Relaxed structures from a DFT study of these cases:
- (2,4-dimethylpentadienyl)(ethylcyclopentadienyl)ruthenium adsorbed on a full inhibitor layer of pyridine (bound by pyridine → pyridine*; 2.5 per nm²) on bare Ru(0001)
- the reaction Ru(EtCp)(dmpd) → C14H19Ru* + H* (by C-H scission; Ru(EtCp)(dmpd) = (2,4-dimethylpentadienyl)(ethylcyclopentadienyl)ruthenium) at a full inhibitor layer of pyridine (bound by pyridine → pyridine*; 2.5 per nm²) on bare Ru(0001)
- (2,4-dimethylpentadienyl)(ethylcyclopentadienyl)ruthenium adsorbed on a full inhibitor layer of pyridine (bound by pyridine → pyridine*; 2.5 per nm²), less one molecule per cell, on bare Ru(0001)
- the reaction Ru(EtCp)(dmpd) → C14H19Ru* + H* (by C-H scission; Ru(EtCp)(dmpd) = (2,4-dimethylpentadienyl)(ethylcyclopentadienyl)ruthenium) at a full inhibitor layer of pyridine (bound by pyridine → pyridine*; 2.5 per nm²), less one molecule per cell, on bare Ru(0001)

They can include metastable forms and reference structures, such as a clean host or a free molecule. Learned potentials proposed many of the starting structures, and made any amorphous part.

A slab (C29H35N3Ru101), relaxed in r2SCAN+rVV10 with the first 50 atoms held:
168
Lattice="13.485 0 0 -6.7425 11.6784 0 0 0 27.5" pbc="T T F"
Ru 0 1.557 6
Ru 2.697 1.557 6
Ru 5.394 1.557 6
Ru 8.091 1.557 6
Ru 10.788 1.557 6
Ru -1.349 3.893 6
Ru 1.348 3.893 6
Ru 4.045 3.893 6
Ru 6.742 3.893 6
Ru 9.439 3.893 6
Ru -2.697 6.229 6
Ru 0 6.229 6
Ru 2.697 6.229 6
Ru 5.394 6.229 6
Ru 8.091 6.229 6
Ru -4.046 8.564 6
Ru -1.349 8.564 6
Ru 1.348 8.564 6
Ru 4.045 8.564 6
Ru 6.742 8.564 6
Ru -5.394 10.9 6
Ru -2.697 10.9 6
Ru 0 10.9 6
Ru 2.697 10.9 6
Ru 5.394 10.9 6
Ru 1.348 0.779 8.126
Ru 4.045 0.779 8.126
Ru 6.742 0.779 8.126
Ru 9.439 0.779 8.126
Ru 12.136 0.779 8.126
Ru 0 3.114 8.126
Ru 2.697 3.114 8.126
Ru 5.394 3.114 8.126
Ru 8.091 3.114 8.126
Ru 10.788 3.114 8.126
Ru -1.349 5.45 8.126
Ru 1.348 5.45 8.126
Ru 4.045 5.45 8.126
Ru 6.742 5.45 8.126
Ru 9.439 5.45 8.126
Ru -2.697 7.786 8.126
Ru 0 7.786 8.126
Ru 2.697 7.786 8.126
Ru 5.394 7.786 8.126
Ru 8.091 7.786 8.126
Ru -4.046 10.121 8.126
Ru -1.349 10.121 8.126
Ru 1.348 10.121 8.126
Ru 4.045 10.121 8.126
Ru 6.742 10.121 8.126
Ru -0.003 1.547 10.238
Ru 2.702 1.55 10.236
Ru 8.091 1.56 10.239
Ru 10.793 1.56 10.244
Ru -1.355 3.882 10.237
Ru 1.358 3.896 10.234
Ru -2.713 6.228 10.236
Ru 0.014 6.224 10.218
Ru 8.081 6.228 10.246
Ru -4.047 8.571 10.247
Ru -1.357 8.567 10.24
Ru 4.049 8.563 10.239
Ru 6.751 8.561 10.247
Ru -2.693 10.894 10.243
Ru 5.394 1.554 10.255
Ru 4.051 3.894 10.272
Ru 6.745 3.893 10.263
Ru 9.446 3.885 10.265
Ru 2.699 6.225 10.252
Ru 5.393 6.226 10.252
Ru 1.353 8.574 10.252
Ru -5.39 10.883 10.259
Ru -0.002 10.901 10.27
Ru 2.697 10.89 10.261
Ru 5.391 10.886 10.275
Ru 1.363 0.776 12.267
Ru 4.026 0.815 12.284
Ru 6.737 0.774 12.32
Ru 9.45 0.797 12.314
Ru 12.159 0.763 12.282
Ru 0.027 3.047 12.321
Ru 2.733 3.091 12.293
Ru 5.37 3.131 12.295
Ru 8.095 3.133 12.342
Ru 1.321 5.408 12.342
Ru 4.046 5.407 12.31
Ru 6.724 5.432 12.292
Ru -1.38 5.462 12.311
Ru 9.41 5.452 12.272
Ru -2.684 7.774 12.311
Ru -0.007 7.783 12.26
Ru 5.401 7.76 12.326
Ru -1.318 10.102 12.301
Ru 1.322 10.089 12.31
Ru 6.755 10.171 12.293
Ru 10.859 3.115 12.359
Ru 2.636 7.759 12.368
Ru 8.098 7.764 12.386
Ru 4.049 10.138 12.376
Ru -4.063 10.181 12.434
C 8.214 1.55 14.221
H 9.187 0.972 14.265
C 3.839 7.138 14.329
C -1.819 3.476 14.415
C 0.69 3.669 14.412
N 0.709 5.061 14.366
C -0.556 5.655 14.393
C -4.222 7.442 14.422
N 5.045 7.824 14.403
N -2.888 7.857 14.4
C -2.67 9.215 14.378
C 2.509 9.188 14.441
C 4.956 9.206 14.441
C -0.486 2.873 14.472
C -1.782 4.939 14.453
H 3.919 6.064 14.545
C 2.563 7.757 14.511
C 8.158 8.327 14.518
C -5.044 9.755 14.492
C 3.739 9.933 14.531
H -1.628 9.509 14.565
C -3.691 10.194 14.571
C 6.946 0.938 14.662
C 8.158 2.945 14.718
H 1.644 3.218 14.683
H 9.118 6.407 14.728
H -0.571 6.702 14.694
H 1.584 9.684 14.741
H 5.869 9.705 14.74
H 0.008 11.554 14.708
H -0.388 1.856 14.843
H 8.992 3.629 14.765
H 6.285 5.139 14.841
H -2.632 5.477 14.85
H -5.804 10.45 14.835
H 1.741 7.164 14.893
H 7.229 7.962 14.94
H -3.43 11.175 14.949
H 10.91 2.986 15.029
H 3.739 10.921 14.979
C 6.14 1.96 15.285
C 6.873 3.179 15.333
H 5.122 1.82 15.617
C 6.397 4.528 15.759
H 4.277 4.121 15.88
H 7.18 5.019 16.346
Ru 7.955 1.631 16.506
C 5.078 4.517 16.512
H 10.812 1.473 16.585
H 4.798 5.527 16.813
H 10.647 3.815 17.016
C 9.969 1.22 17.226
H 5.139 3.896 17.408
H 0.001 10.95 17.496
H 10.056 0.239 17.674
C 0.838 11.594 17.758
C 9.406 2.32 17.942
C 10.055 3.677 17.923
H 9.323 4.484 17.99
H 1.745 11.05 17.976
H 5.107 0.8 18.269
C 7.222 1.108 18.454
C 8.138 2.2 18.587
H 10.743 3.773 18.769
C 5.81 1.309 18.929
H 5.536 2.363 18.986
H 7.734 3.11 19.022
H 5.691 0.874 19.926

A slab (C29H35N3Ru101), relaxed in r2SCAN+rVV10 with the first 50 atoms held:
168
Lattice="13.485 0 0 -6.7425 11.6784 0 0 0 27.5" pbc="T T F"
Ru 0 1.557 6
Ru 2.697 1.557 6
Ru 5.394 1.557 6
Ru 8.091 1.557 6
Ru 10.788 1.557 6
Ru -1.349 3.893 6
Ru 1.348 3.893 6
Ru 4.045 3.893 6
Ru 6.742 3.893 6
Ru 9.439 3.893 6
Ru -2.697 6.229 6
Ru 0 6.229 6
Ru 2.697 6.229 6
Ru 5.394 6.229 6
Ru 8.091 6.229 6
Ru -4.046 8.564 6
Ru -1.349 8.564 6
Ru 1.348 8.564 6
Ru 4.045 8.564 6
Ru 6.742 8.564 6
Ru -5.394 10.9 6
Ru -2.697 10.9 6
Ru 0 10.9 6
Ru 2.697 10.9 6
Ru 5.394 10.9 6
Ru 1.348 0.779 8.126
Ru 4.045 0.779 8.126
Ru 6.742 0.779 8.126
Ru 9.439 0.779 8.126
Ru 12.136 0.779 8.126
Ru 0 3.114 8.126
Ru 2.697 3.114 8.126
Ru 5.394 3.114 8.126
Ru 8.091 3.114 8.126
Ru 10.788 3.114 8.126
Ru -1.349 5.45 8.126
Ru 1.348 5.45 8.126
Ru 4.045 5.45 8.126
Ru 6.742 5.45 8.126
Ru 9.439 5.45 8.126
Ru -2.697 7.786 8.126
Ru 0 7.786 8.126
Ru 2.697 7.786 8.126
Ru 5.394 7.786 8.126
Ru 8.091 7.786 8.126
Ru -4.046 10.121 8.126
Ru -1.349 10.121 8.126
Ru 1.348 10.121 8.126
Ru 4.045 10.121 8.126
Ru 6.742 10.121 8.126
Ru -0.001 1.548 10.233
Ru 2.698 1.554 10.23
Ru 10.792 1.564 10.234
Ru -1.354 3.882 10.239
Ru 1.358 3.892 10.236
Ru -2.719 6.227 10.24
Ru 0.011 6.22 10.221
Ru 2.7 6.205 10.242
Ru 5.389 6.236 10.245
Ru -4.048 8.568 10.243
Ru -1.356 8.563 10.235
Ru 1.352 8.57 10.241
Ru 4.055 8.559 10.231
Ru 6.737 8.561 10.248
Ru -2.695 10.895 10.241
Ru 2.688 10.899 10.231
Ru 5.4 1.561 10.263
Ru 8.083 1.56 10.265
Ru 4.059 3.883 10.283
Ru 6.737 3.886 10.265
Ru 9.451 3.886 10.274
Ru 8.074 6.225 10.263
Ru -5.386 10.883 10.254
Ru 0.002 10.89 10.262
Ru 5.403 10.891 10.258
Ru 1.372 0.778 12.266
Ru 4.003 0.809 12.276
Ru 9.472 0.798 12.268
Ru 12.164 0.774 12.268
Ru 0.021 3.048 12.327
Ru 2.717 3.089 12.286
Ru 8.115 3.123 12.333
Ru 4.019 5.422 12.278
Ru -1.386 5.464 12.311
Ru 6.691 5.474 12.303
Ru 9.422 5.462 12.274
Ru 2.655 7.725 12.304
Ru -2.69 7.777 12.323
Ru -0.002 7.773 12.252
Ru -1.377 10.074 12.304
Ru 4.076 10.175 12.336
Ru 6.759 10.18 12.283
Ru 6.751 0.768 12.371
Ru 5.39 3.102 12.369
Ru 10.834 3.094 12.38
Ru 1.332 5.402 12.356
Ru 5.367 7.807 12.358
Ru 8.084 7.771 12.376
Ru 1.431 10.057 12.381
Ru -4.049 10.184 12.423
H 0.01 10.783 13.217
H 8.229 4.123 14.286
C -1.886 3.494 14.443
C 0.624 3.645 14.416
N 0.665 5.039 14.366
H 6.854 5.39 14.419
C -0.591 5.653 14.39
C 9.174 7.427 14.404
C 3.609 7.501 14.381
N -2.975 7.845 14.413
N 4.807 8.199 14.396
C -2.754 9.199 14.428
C 4.648 9.591 14.415
C 6.849 0.952 14.514
C -0.565 2.869 14.479
C -1.827 4.953 14.454
C 2.311 8.081 14.457
C 8.067 8.312 14.499
C 2.138 9.537 14.453
C -5.136 9.738 14.465
C 3.4 10.266 14.491
C 6.78 2.401 14.606
H 3.707 6.45 14.625
H -1.723 9.493 14.645
C -3.784 10.178 14.577
C 8.023 3.142 14.745
H 1.566 3.176 14.695
H 9.033 6.393 14.718
H -0.593 6.701 14.687
H 5.532 10.135 14.735
C 5.459 2.983 14.829
H -2.67 5.508 14.843
H 1.52 7.449 14.846
H -5.909 10.427 14.789
H 7.806 0.555 14.856
H -0.48 1.852 14.851
H 8.897 2.524 14.913
H 7.122 7.975 14.91
H 3.402 11.286 14.867
H 6.016 0.436 14.995
H 4.685 2.239 15.001
H -3.538 11.157 14.97
H 10.842 3.04 15.082
H 1.334 9.926 15.076
H 3.072 4.702 15.237
C 6.194 5.293 15.307
C 5.185 4.29 15.363
H 5.962 6.258 15.746
C 3.838 4.5 15.995
H 3.525 3.612 16.549
Ru 6.863 3.634 16.496
H 3.859 5.351 16.677
H 8.47 6.631 16.962
H 10.085 4.62 17.082
H -3.38 7.025 17.497
H 9.032 2.07 17.676
C 9.2 6.473 17.757
C 9.496 4.989 17.928
C 8.207 2.707 17.965
C 8.267 4.144 18.064
H 6.543 1.252 18.272
C 6.895 2.272 18.283
C 6.949 4.571 18.45
C 6.111 3.425 18.579
H 6.644 5.595 18.605
H 8.795 6.904 18.675
H 5.064 3.431 18.842
H 10.125 4.843 18.816

A slab (C29H35N3Ru101), relaxed in r2SCAN+rVV10 with the first 50 atoms held:
168
Lattice="13.485 0 0 -6.7425 11.6784 0 0 0 27.5" pbc="T T F"
Ru 0 1.557 6
Ru 2.697 1.557 6
Ru 5.394 1.557 6
Ru 8.091 1.557 6
Ru 10.788 1.557 6
Ru -1.349 3.893 6
Ru 1.348 3.893 6
Ru 4.045 3.893 6
Ru 6.742 3.893 6
Ru 9.439 3.893 6
Ru -2.697 6.229 6
Ru 0 6.229 6
Ru 2.697 6.229 6
Ru 5.394 6.229 6
Ru 8.091 6.229 6
Ru -4.046 8.564 6
Ru -1.349 8.564 6
Ru 1.348 8.564 6
Ru 4.045 8.564 6
Ru 6.742 8.564 6
Ru -5.394 10.9 6
Ru -2.697 10.9 6
Ru 0 10.9 6
Ru 2.697 10.9 6
Ru 5.394 10.9 6
Ru 1.348 0.779 8.126
Ru 4.045 0.779 8.126
Ru 6.742 0.779 8.126
Ru 9.439 0.779 8.126
Ru 12.136 0.779 8.126
Ru 0 3.114 8.126
Ru 2.697 3.114 8.126
Ru 5.394 3.114 8.126
Ru 8.091 3.114 8.126
Ru 10.788 3.114 8.126
Ru -1.349 5.45 8.126
Ru 1.348 5.45 8.126
Ru 4.045 5.45 8.126
Ru 6.742 5.45 8.126
Ru 9.439 5.45 8.126
Ru -2.697 7.786 8.126
Ru 0 7.786 8.126
Ru 2.697 7.786 8.126
Ru 5.394 7.786 8.126
Ru 8.091 7.786 8.126
Ru -4.046 10.121 8.126
Ru -1.349 10.121 8.126
Ru 1.348 10.121 8.126
Ru 4.045 10.121 8.126
Ru 6.742 10.121 8.126
Ru -0.001 1.548 10.234
Ru 2.699 1.553 10.229
Ru 10.791 1.562 10.233
Ru -1.353 3.881 10.238
Ru 1.357 3.893 10.236
Ru -2.719 6.23 10.239
Ru 0.013 6.22 10.214
Ru 2.699 6.209 10.246
Ru 5.392 6.231 10.246
Ru -4.048 8.569 10.247
Ru -1.356 8.564 10.247
Ru 4.051 8.56 10.233
Ru 6.74 8.561 10.246
Ru -2.699 10.897 10.236
Ru 2.688 10.894 10.233
Ru 5.398 1.564 10.254
Ru 8.088 1.561 10.255
Ru 4.058 3.884 10.283
Ru 6.738 3.886 10.269
Ru 9.453 3.886 10.274
Ru 8.073 6.224 10.264
Ru 1.355 8.57 10.26
Ru -5.388 10.882 10.255
Ru 0.003 10.891 10.253
Ru 5.402 10.889 10.262
Ru 6.753 0.737 12.311
Ru 1.371 0.781 12.266
Ru 4.012 0.804 12.27
Ru 9.462 0.796 12.267
Ru 12.161 0.777 12.268
Ru 0.023 3.05 12.329
Ru 2.715 3.09 12.284
Ru 8.119 3.116 12.34
Ru 4.023 5.422 12.28
Ru -1.386 5.469 12.304
Ru 6.698 5.463 12.308
Ru 9.42 5.461 12.274
Ru 2.668 7.727 12.317
Ru -2.704 7.774 12.328
Ru -0.013 7.762 12.272
Ru 5.373 7.797 12.347
Ru -1.345 10.112 12.295
Ru 4.074 10.173 12.343
Ru 6.761 10.177 12.288
Ru 5.391 3.094 12.363
Ru 10.832 3.097 12.376
Ru 1.332 5.404 12.353
Ru 8.088 7.765 12.386
Ru 1.406 10.092 12.399
Ru -4.049 10.183 12.425
H -0.007 9.336 13.31
H 8.244 3.962 14.341
C -1.899 3.526 14.43
C 0.611 3.646 14.419
C -1.82 4.984 14.436
N 0.672 5.04 14.367
C -0.575 5.668 14.386
C 9.15 7.438 14.426
C 3.672 7.467 14.392
N -2.996 7.853 14.421
N 4.881 8.141 14.396
C 4.76 9.534 14.408
C 6.812 0.789 14.451
C -0.587 2.885 14.483
H 6.91 5.255 14.478
C 2.393 8.077 14.473
C 8.049 8.328 14.514
C -2.777 9.206 14.45
C 2.265 9.534 14.455
C -5.153 9.752 14.464
C 3.533 10.241 14.506
C 6.768 2.245 14.583
H 3.751 6.413 14.631
C -3.799 10.187 14.583
H 1.545 3.164 14.702
H 9.005 6.407 14.748
H -0.565 6.717 14.68
H -1.751 9.499 14.671
H 5.661 10.056 14.71
H 7.756 0.378 14.81
C 5.453 2.857 14.79
C 8.017 2.965 14.751
H -2.657 5.553 14.813
H -5.918 10.45 14.786
H 5.965 0.276 14.911
H -0.516 1.867 14.853
H 4.658 2.13 14.936
H 8.881 2.332 14.925
H 1.579 7.472 14.857
H 7.099 7.988 14.912
H 3.555 11.258 14.89
H 1.45 9.956 15.041
H -3.553 11.167 14.974
H 10.811 3.086 15.058
H 3.094 4.611 15.155
C 5.193 4.167 15.336
C 6.22 5.151 15.337
H 5.997 6.103 15.808
C 3.834 4.392 15.935
Ru 6.798 3.411 16.498
H 3.491 3.507 16.477
H 3.849 5.24 16.62
H 9.755 5.074 16.747
H 10.113 2.577 17.191
H -2.134 4.686 17.4
C 10.283 4.687 17.621
H 7.916 1.011 17.762
C 7.527 1.99 18.002
C 9.79 3.288 17.958
C 8.306 3.19 18.112
H 5.332 1.621 18.283
C 6.16 2.315 18.271
C 7.41 4.249 18.438
H 10.112 5.379 18.448
C 6.089 3.714 18.546
H 7.681 5.286 18.564
H 5.197 4.274 18.786
H 10.255 2.949 18.893
